Relaxed surfaces of Mn2As2O7 (C2/m)

Miller indices refer to the conventional cell with roughly a = 6.7 Å, b = 8.8 Å, c = 4.8 Å, beta = 101.7°. A slab's termination, or an adsorbate's site, needn't be the most stable one. Unless it was free, the lattice is the bulk crystal's, which may come from another functional.

A (110) slab (8 As, 8 Mn and 28 O atoms), relaxed in r2SCAN+U with the first 16 atoms held:
44
Lattice="5.5445 0 0 1.2981 9.5555 0 0 0 23.733" pbc="T T F"
As 1.342 3.058 10.444
As 1.991 7.836 10.444
Mn 3.414 0.289 10.846
Mn 4.063 5.067 10.846
O 1.818 1.704 11.311
O 5.921 4.123 11.306
O 2.467 6.482 11.311
O 6.57 8.901 11.306
O 4.418 1.598 12.427
O 2.977 4.017 12.422
O 5.067 6.376 12.427
O 3.626 8.795 12.422
Mn 0.732 0.654 12.887
Mn 1.381 5.432 12.887
As 3.452 2.663 13.289
As 4.101 7.44 13.289
O 4.267 2.751 7.021
O 4.915 7.528 7.021
O 0.788 0.763 7.299
O 1.438 5.542 7.299
Mn 3.079 4.319 7.708
Mn 3.727 9.096 7.708
As 5.07 1.627 7.96
As 5.72 6.405 7.96
O 3.902 0.661 8.733
O 4.553 5.438 8.733
O 5.706 2.599 9.267
O 6.356 7.379 9.265
O 2.646 3.758 9.658
O 3.296 8.535 9.658
O 2.148 1.963 14.075
O 2.797 6.742 14.075
O 4.633 3.122 14.466
O 5.281 7.898 14.467
O 0.241 0.283 15
O 0.892 5.06 15
As 5.269 4.094 15.773
As 5.917 8.871 15.773
Mn 1.716 1.403 16.025
Mn 2.366 6.181 16.025
O 3.357 0.18 16.434
O 4.007 4.958 16.434
O 0.528 2.97 16.712
O 1.178 7.748 16.712

A (001) slab (16 As, 16 Mn and 56 O atoms), relaxed in r2SCAN+U with the first 48 atoms held:
88
Lattice="6.7801 0 0 0 8.7748 0 0 0 33.0933" pbc="T T F"
Mn 5.513 1.695 11.843
Mn 2.123 2.692 11.843
Mn 2.123 6.082 11.843
Mn 5.513 7.08 11.843
O 0.76 1.397 12.854
O 4.15 2.99 12.854
O 4.15 5.784 12.854
O 0.76 7.378 12.854
O 5.096 0 13.154
O 1.706 4.387 13.154
As 0.989 0 13.75
As 4.379 4.387 13.75
O 2.654 0 14.195
O 6.044 4.387 14.195
As 4.319 0 14.64
As 0.929 4.387 14.64
O 0.211 0 15.236
O 3.601 4.387 15.236
O 4.547 1.397 15.536
O 1.157 2.99 15.536
O 1.157 5.784 15.536
O 4.547 7.378 15.536
Mn 6.575 1.695 16.547
Mn 3.185 2.692 16.547
Mn 3.185 6.082 16.547
Mn 6.575 7.08 16.547
O 1.822 1.397 17.557
O 5.212 2.99 17.557
O 5.212 5.784 17.557
O 1.822 7.378 17.557
O 6.158 0 17.858
O 2.768 4.387 17.858
As 2.051 0 18.454
As 5.441 4.387 18.454
O 3.715 0 18.898
O 0.325 4.387 18.898
As 5.38 0 19.343
As 1.99 4.387 19.343
O 1.273 0 19.939
O 4.663 4.387 19.939
O 5.609 1.397 20.239
O 2.219 2.99 20.239
O 2.219 5.784 20.239
O 5.609 7.378 20.239
Mn 0.856 1.695 21.25
Mn 4.246 2.692 21.25
Mn 4.246 6.082 21.25
Mn 0.856 7.08 21.25
O 6.349 1.407 8.029
O 6.345 7.364 8.032
O 3.137 2.974 8.249
O 3.137 5.798 8.247
Mn 1.321 2.184 8.339
Mn 1.32 6.592 8.339
O 0.547 4.388 8.426
O 4.155 0.004 8.528
As 5.885 -0.001 8.788
As 3.346 4.387 9.103
O 1.691 8.768 9.161
O 4.898 4.385 9.868
As 6.613 4.388 9.938
As 3.168 8.773 9.953
O 5.939 0 10.488
O 2.45 4.387 10.539
O 0.142 2.941 10.754
O 0.14 5.834 10.756
O 3.433 1.384 10.865
O 3.438 7.387 10.864
O 6.322 2.999 22.229
O 6.326 5.771 22.228
O 2.839 1.446 22.338
O 2.838 7.328 22.339
O 0.529 0 22.554
O 3.82 4.387 22.606
As 6.591 4.385 23.14
As 3.147 0 23.156
O 4.861 8.772 23.225
O 1.289 4.381 23.933
As 6.414 -0.001 23.991
As 3.875 4.387 24.305
O 5.605 4.391 24.566
O 2.432 0 24.667
O 6.622 1.411 24.846
Mn 1.659 2.204 24.754
Mn 1.658 6.571 24.754
O 6.622 7.362 24.845
O 3.414 2.977 25.062
O 3.41 5.794 25.064

A (021) slab (16 As, 16 Mn and 56 O atoms), relaxed in r2SCAN+U with the first 40 atoms held:
88
Lattice="6.7801 0 0 2.1231 12.864 0 0 0 27.7776" pbc="T T F"
O 5.096 1.852 11.575
O 2.768 8.284 11.575
Mn 3.185 6.169 11.92
Mn 7.636 12.601 11.92
As 0.989 2.287 11.981
As 5.441 8.719 11.981
O 4.547 4.546 12.178
O 2.219 10.978 12.178
O 2.654 2.613 12.285
O 7.105 9.045 12.285
O 0.76 0.679 12.391
O 5.212 7.111 12.391
As 4.319 2.938 12.588
Mn 6.575 5.488 12.649
As 1.99 9.37 12.588
Mn 4.246 11.92 12.649
O 6.991 3.374 12.995
O 4.663 9.806 12.995
O 1.822 6.024 13.556
O 6.274 12.456 13.556
O 4.547 2.64 14.221
O 2.219 9.072 14.221
O 6.158 5.291 14.783
O 3.83 11.723 14.783
Mn 6.575 3.176 15.128
Mn 4.246 9.608 15.128
As 2.051 5.727 15.19
As 6.502 12.159 15.19
O 1.157 1.554 15.386
O 5.609 7.986 15.386
O 3.715 6.052 15.493
O 8.167 12.484 15.493
O 1.822 4.118 15.6
O 6.274 10.55 15.6
As 5.38 6.377 15.796
As 3.052 12.809 15.796
Mn 3.185 2.496 15.858
Mn 7.636 8.928 15.858
O 3.601 0.381 16.203
O 1.273 6.813 16.203
O 4.821 5.928 7.244
O 2.493 12.36 7.244
O 1.489 4.735 8.427
O 5.941 11.167 8.427
As 4.585 5.414 8.753
As 2.256 11.846 8.753
O 3.387 1.09 9.038
Mn 2.327 2.95 8.998
O 4.261 3.728 9.036
O 7.839 7.522 9.038
Mn 6.779 9.382 8.998
O 1.933 10.16 9.036
Mn 5.398 1.994 9.51
As 7.689 5.882 9.484
Mn 3.069 8.426 9.51
As 5.361 12.314 9.484
O 3.539 6.376 9.707
O 7.99 12.808 9.707
O 6.004 5.577 9.783
O 3.675 12.009 9.783
O 0.746 2.55 10.324
O 5.197 8.982 10.324
O 1.317 5.623 11.107
O 5.769 12.055 11.107
O 5.052 3.041 16.671
O 2.723 9.473 16.671
O 5.624 6.114 17.454
O 3.295 12.546 17.454
O 7.146 3.088 17.994
O 4.817 9.52 17.994
O 2.831 2.289 18.071
O 7.282 8.721 18.071
Mn 3.3 0.238 18.268
As 5.46 2.783 18.293
Mn 7.752 6.67 18.268
As 3.132 9.215 18.294
O 5.31 1.142 18.74
O 2.108 4.937 18.742
O 2.982 7.574 18.74
O 6.56 11.369 18.742
Mn 4.042 5.714 18.78
Mn 8.494 12.146 18.78
As 1.784 3.251 19.025
As 6.236 9.683 19.025
O 4.88 3.93 19.35
O 2.552 10.362 19.35
O 1.548 2.736 20.533
O 6 9.169 20.533

A (20-1) slab (16 As, 16 Mn and 56 O atoms, net moment 4 μB), relaxed in r2SCAN+U with the first 34 atoms held:
88
Lattice="8.7748 0 0 0 10.4963 0 0 0 26.4325" pbc="T T F"
As 0 2.948 11.527
O 0 4.624 11.489
As 4.387 8.196 11.527
O 4.387 9.872 11.489
Mn 2.692 0.736 11.697
Mn 6.082 0.736 11.697
Mn 1.695 5.984 11.697
Mn 7.08 5.984 11.697
O 4.387 2.096 11.905
As 4.387 3.772 11.867
O 0 7.344 11.905
As 0 9.02 11.867
O 2.99 4.474 12.47
O 5.784 4.474 12.47
O 1.397 9.722 12.47
O 7.378 9.722 12.47
O 0 2.608 13.216
O 4.387 7.856 13.216
O 2.99 0.742 13.962
O 5.784 0.742 13.962
O 1.397 5.99 13.962
O 7.378 5.99 13.962
O 4.387 3.12 14.527
O 0 8.368 14.527
As 4.387 1.444 14.565
As 0 6.692 14.565
Mn 2.692 4.48 14.735
Mn 6.082 4.48 14.735
Mn 1.695 9.728 14.735
Mn 7.08 9.728 14.735
O 0 0.591 14.943
As 0 2.268 14.906
O 4.387 5.84 14.943
As 4.387 7.516 14.906
O 8.686 5.708 7.046
O 3.129 3.449 7.998
O 7.341 8.853 8.075
O 1.399 8.96 8.093
O 5.901 3.499 8.156
O 4.449 5.956 8.179
O 8.663 0.857 8.29
As 4.452 4.293 8.529
As 8.723 9.629 8.541
As 4.383 0.092 8.561
As 8.695 5.299 8.611
Mn 2.627 7.37 8.724
Mn 6.055 7.374 8.738
O 4.454 8.858 8.694
Mn 1.67 2.225 8.781
Mn 7.164 2.195 8.787
O 8.646 3.483 8.797
O 5.86 0.813 9.249
O 1.352 5.831 9.431
O 3.073 0.721 9.492
O 7.341 5.9 9.489
O 4.358 4.409 10.265
O 8.744 9.715 10.29
O 1.391 2.22 10.932
O 7.385 2.208 10.923
O 3.002 7.487 10.893
O 5.775 7.495 10.915
O 1.388 2.969 15.517
O 7.39 2.977 15.54
O 5.778 8.244 15.501
O 2.998 8.256 15.51
O 4.357 0.749 16.142
O 8.745 6.055 16.167
O 2.954 4.564 16.943
O 7.46 9.743 16.941
O 5.74 4.633 17.002
O 1.473 9.651 17.183
O 4.258 6.981 17.636
Mn 2.777 8.269 17.646
O 0.067 1.606 17.738
Mn 1.668 3.09 17.694
Mn 7.014 3.094 17.709
Mn 6.057 8.239 17.651
As 4.308 5.165 17.821
As 4.335 0.835 17.892
As 0.064 6.171 17.904
As 8.771 10.372 17.872
O 4.276 9.607 18.142
O 5.787 1.504 18.339
O 0.061 4.508 18.253
O 1.513 6.965 18.276
O 2.954 1.611 18.357
O 7.516 7.015 18.434
O 4.298 4.756 19.387

A (20-1) slab (16 As, 16 Mn and 56 O atoms, net moment 4 μB), relaxed in r2SCAN+U with the first 38 atoms held:
88
Lattice="8.7748 0 0 0 10.4963 0 0 0 25.6863" pbc="T T F"
O 4.387 2.384 10.743
O 0 7.633 10.743
As 4.387 0.708 10.781
As 0 5.956 10.781
Mn 2.692 3.744 10.951
Mn 6.082 3.744 10.951
Mn 1.695 8.992 10.951
Mn 7.08 8.992 10.951
As 0 1.532 11.121
As 4.387 6.78 11.121
O 4.387 5.104 11.159
O 0 10.352 11.159
O 1.397 2.234 11.724
O 7.378 2.234 11.724
O 2.99 7.482 11.724
O 5.784 7.482 11.724
O 4.387 0.368 12.47
O 0 5.616 12.47
O 2.99 3.75 13.216
O 5.784 3.75 13.216
O 1.397 8.998 13.216
O 7.378 8.998 13.216
O 0 0.88 13.781
As 4.387 4.452 13.819
O 4.387 6.128 13.781
As 0 9.7 13.819
Mn 1.695 2.24 13.989
Mn 7.08 2.24 13.989
Mn 2.692 7.488 13.989
Mn 6.082 7.488 13.989
As 4.387 0.028 14.159
O 0 3.6 14.197
As 0 5.276 14.159
O 4.387 8.848 14.197
O 2.99 0.73 14.762
O 5.784 0.73 14.762
O 1.397 5.978 14.762
O 7.378 5.978 14.762
O 1.382 1.297 7.273
O 7.368 1.308 7.298
O 3.006 6.546 7.273
O 5.794 6.557 7.298
O 8.767 3.762 7.451
O 4.395 9.011 7.451
As 8.771 2.078 7.754
As 4.391 7.326 7.754
As 4.421 3.05 7.905
As 8.741 8.298 7.905
O 4.354 1.311 7.989
Mn 1.653 5.168 8.017
Mn 7.123 5.154 8.015
O 0.034 6.56 7.989
Mn 2.734 10.416 8.017
Mn 6.039 10.402 8.015
O 3.001 3.681 8.634
O 1.386 8.929 8.634
O 5.786 3.654 8.78
O 7.376 8.902 8.78
O 0.014 2.162 9.514
O 4.374 7.41 9.514
O 1.388 5.237 10.177
O 7.384 5.239 10.183
O 3 10.485 10.177
O 5.778 10.487 10.183
O 4.369 3.746 15.391
O 0.018 8.994 15.391
O 7.267 2.207 16.31
O 1.266 2.322 16.307
O 5.895 7.456 16.31
O 3.121 7.57 16.307
Mn 2.611 0.783 16.933
Mn 6.017 0.822 16.901
O 8.632 4.717 16.907
Mn 1.777 6.031 16.933
Mn 7.145 6.07 16.901
O 4.53 9.966 16.907
As 4.494 3.875 17.118
As 8.668 9.123 17.118
As 8.666 2.919 17.167
As 4.497 8.167 17.167
O 4.569 2.175 17.421
O 8.593 7.423 17.421
O 5.91 4.705 17.468
O 7.252 9.953 17.468
O 3.101 4.586 17.643
O 1.286 9.834 17.643
O 8.617 2.539 18.733
O 4.545 7.787 18.733

A (010) slab (12 As, 12 Mn and 42 O atoms), relaxed in r2SCAN+U with the first 22 atoms held:
66
Lattice="6.7801 0 0 2.1231 9.4066 0 0 0 26.4447" pbc="T T F"
Mn 3.39 0 11.527
Mn 4.452 4.703 11.527
O 5.417 1.01 11.825
O 2.424 3.693 11.825
O 6.479 5.714 11.825
O 3.486 8.396 11.825
O 2.973 1.311 13.222
As 5.646 1.907 13.222
O 0.531 2.352 13.222
As 2.196 2.796 13.222
O 4.868 3.392 13.222
O 4.035 6.014 13.222
As 6.708 6.61 13.222
O 1.592 7.055 13.222
As 3.257 7.5 13.222
O 5.93 8.096 13.222
O 5.417 1.01 14.619
O 2.424 3.693 14.619
O 6.479 5.714 14.619
O 3.486 8.396 14.619
Mn 3.39 0 14.917
Mn 4.452 4.703 14.917
O 1.735 1.099 7.343
O 6.107 3.605 7.344
O 2.796 5.802 7.344
O 7.169 8.308 7.343
Mn 0 0 7.437
Mn 1.062 4.703 7.438
O 3.921 2.352 8.234
O 4.982 7.055 8.234
As 2.301 1.882 8.703
As 5.54 2.822 8.704
As 3.363 6.585 8.704
As 6.602 7.525 8.703
O 6.242 1.307 8.96
O 1.599 3.396 8.96
O 7.304 6.01 8.96
O 2.661 8.099 8.96
O 2.189 0.991 10.119
O 5.652 3.711 10.12
O 3.251 5.695 10.12
O 6.714 8.415 10.119
Mn 0 0 10.555
Mn 1.062 4.703 10.555
Mn 0 0 15.89
Mn 1.062 4.703 15.89
O 2.189 0.992 16.325
O 5.652 3.712 16.325
O 3.251 5.695 16.325
O 6.714 8.415 16.325
O 6.242 1.307 17.485
O 1.599 3.396 17.485
O 7.304 6.011 17.485
O 2.661 8.099 17.485
As 2.301 1.882 17.741
As 5.54 2.821 17.741
As 3.363 6.585 17.741
As 6.602 7.525 17.741
O 3.921 2.352 18.21
O 4.982 7.055 18.21
Mn 0 0 19.007
Mn 1.062 4.703 19.007
O 1.735 1.098 19.101
O 6.107 3.604 19.102
O 2.796 5.802 19.102
O 7.168 8.308 19.101

A (31-1) slab (20 As, 20 Mn and 70 O atoms), relaxed in r2SCAN+U with the first 44 atoms held:
110
Lattice="10.4565 0 0 -5.1119 12.5938 0 0 0 25.5344" pbc="T T F"
O 7.717 0.734 11.343
As 6.352 1.702 11.252
Mn 7.075 5.114 11.294
O -0.067 7.031 11.343
As -1.432 7.998 11.252
Mn -0.709 11.411 11.294
O 3.511 3.719 11.39
O 6.183 10.016 11.39
O 4.921 0.912 11.627
O -2.863 7.208 11.627
O -0.2 3.449 11.705
O 2.472 9.746 11.705
O 5.134 5.986 11.782
O -2.65 12.283 11.782
O 6.545 3.178 12.02
O -1.24 9.475 12.02
Mn 2.981 1.783 12.115
O 2.339 6.163 12.066
Mn 5.653 8.08 12.115
O 5.011 12.46 12.066
As 3.704 5.196 12.158
As -4.081 11.493 12.158
Mn 8.505 0.197 13.419
As -0.002 3.081 13.377
Mn 0.721 6.494 13.419
As 2.67 9.378 13.377
O 1.363 2.113 13.468
O 7.614 5.098 13.515
O 4.035 8.41 13.468
O -0.171 11.395 13.515
O 9.024 2.291 13.752
O 3.902 4.828 13.83
O 1.24 8.588 13.752
O -3.882 11.125 13.83
O 6.564 1.068 13.907
O -1.22 7.365 13.907
O 0.191 4.558 14.145
O 2.863 10.855 14.145
O 3.769 1.246 14.191
Mn 7.083 3.162 14.24
O 6.441 7.543 14.191
Mn -0.701 9.459 14.24
As 5.134 0.278 14.283
As -2.65 6.575 14.283
O 2.219 0.782 7.328
O 6.781 3.373 7.267
O -1.032 9.635 7.271
O 5.598 0.769 7.473
O -1.974 6.923 7.451
Mn -0.321 11.471 7.933
As 5.719 2.329 8.014
Mn 7.638 5.124 7.967
As -2.059 8.516 7.963
O -3.65 9.02 8.068
O 4.243 3.155 8.212
As 2.175 0.423 8.904
As 4.794 6.663 9.036
O -0.653 2.186 9.304
Mn 2.869 3.654 9.343
O 6.152 5.655 9.284
O 2.061 8.478 9.317
Mn 5.626 10.036 9.309
O 3.371 5.638 9.404
O -1.628 12.013 9.38
O -4.348 12.166 9.445
O 1.029 4.471 9.54
O 3.624 10.832 9.493
O 6.436 2.257 9.619
O -1.398 8.526 9.614
O -1.727 4.698 9.827
O 0.871 10.953 9.813
O 2.323 1.902 9.913
Mn 9.347 0.306 10.048
As -0.412 3.657 9.994
As 2.239 9.985 9.985
Mn 1.548 6.647 10.079
O 4.898 8.001 10.131
O 9.26 0.275 15.403
Mn 2.153 1.629 15.455
As 4.114 4.62 15.54
Mn 4.811 7.971 15.487
As -3.649 10.885 15.549
O 1.378 6.375 15.622
O 5.428 3.579 15.707
O -2.282 9.917 15.721
O 7.722 6.02 15.915
O -0.012 12.344 15.921
O 2.673 3.806 15.994
O 5.422 10.039 16.041
O 0.33 2.639 16.13
O 2.937 8.704 16.09
Mn 0.833 4.622 16.191
O 4.354 6.091 16.23
O 0.217 8.859 16.154
Mn 3.421 10.835 16.225
O -3.472 12.392 16.218
O 8.006 2.621 16.25
As 9.364 1.613 16.498
As 1.526 7.855 16.63
O -0.541 5.121 17.324
As -2.017 5.947 17.521
O 2.239 11.849 17.467
Mn 6.52 3.152 17.568
Mn -1.089 9.398 17.603
As 0.649 12.353 17.571
O 5.676 1.353 18.083
O -1.897 7.507 18.062
O 1.479 7.499 18.207
O 7.376 4.903 18.268
O -0.379 11.235 18.264

A (22-1) slab (12 As, 12 Mn and 42 O atoms), relaxed in r2SCAN+U with the first 28 atoms held:
66
Lattice="5.5445 0 0 2.6971 10.1027 0 0 0 29.5861" pbc="T T F"
O 1.838 5.166 12.135
O 4.275 9.899 12.124
As 4.75 8.292 12.155
As 6.137 4.086 12.435
O 1.068 2.478 12.466
O 3.505 7.211 12.455
Mn 5.526 0.759 13.26
O 3.668 1.805 13.362
O 5.768 8.225 13.544
O 5.171 4.543 13.726
Mn 3.313 5.588 13.828
O 2.227 3.869 14.622
O 2.487 9.239 14.633
As 2.702 2.262 14.653
As 6.786 8.159 14.933
O 1.457 1.181 14.953
O 7.262 6.551 14.964
Mn 6.175 4.832 15.758
O 4.317 5.877 15.86
O 3.72 2.195 16.042
O 5.82 8.616 16.224
Mn 3.962 9.661 16.326
O 5.983 3.209 17.131
O 2.876 7.942 17.12
As 3.351 6.335 17.151
As 4.738 2.129 17.431
O 5.214 0.521 17.462
O 2.106 5.254 17.451
O 2.371 4.427 7.412
O 3.737 7.01 7.386
As 2.597 5.977 7.995
Mn 1.427 2.775 8.353
O 5.218 3.772 8.489
O 6.774 6.638 8.721
O 6.457 9.715 8.739
Mn 5.108 8.075 8.772
O 0.706 1.014 9.077
O 3.432 5.576 9.614
As 4.152 4.008 9.7
As 7.826 9.998 9.673
O 2.92 2.876 9.897
O 3.178 8.544 9.901
Mn 2.077 6.917 10.831
O 5.715 7.772 10.896
O 4.566 0.452 11.203
O 4.885 4.239 11.227
Mn 2.73 1.397 11.411
Mn 6.758 9.023 18.176
O 4.604 6.182 18.358
O 4.923 9.968 18.382
O 3.773 2.648 18.691
Mn 1.867 3.503 18.755
O 0.765 1.876 19.686
O 6.568 7.545 19.689
As 1.662 0.422 19.913
As 5.336 6.412 19.887
O 6.056 4.845 19.971
O 3.237 9.405 20.508
O 3.031 0.706 20.848
Mn 4.38 2.345 20.814
O 2.714 3.782 20.865
O 4.269 6.648 21.097
Mn 2.516 7.646 21.233
As 1.346 4.444 21.591
O 5.751 3.411 22.2
O 7.117 5.993 22.174
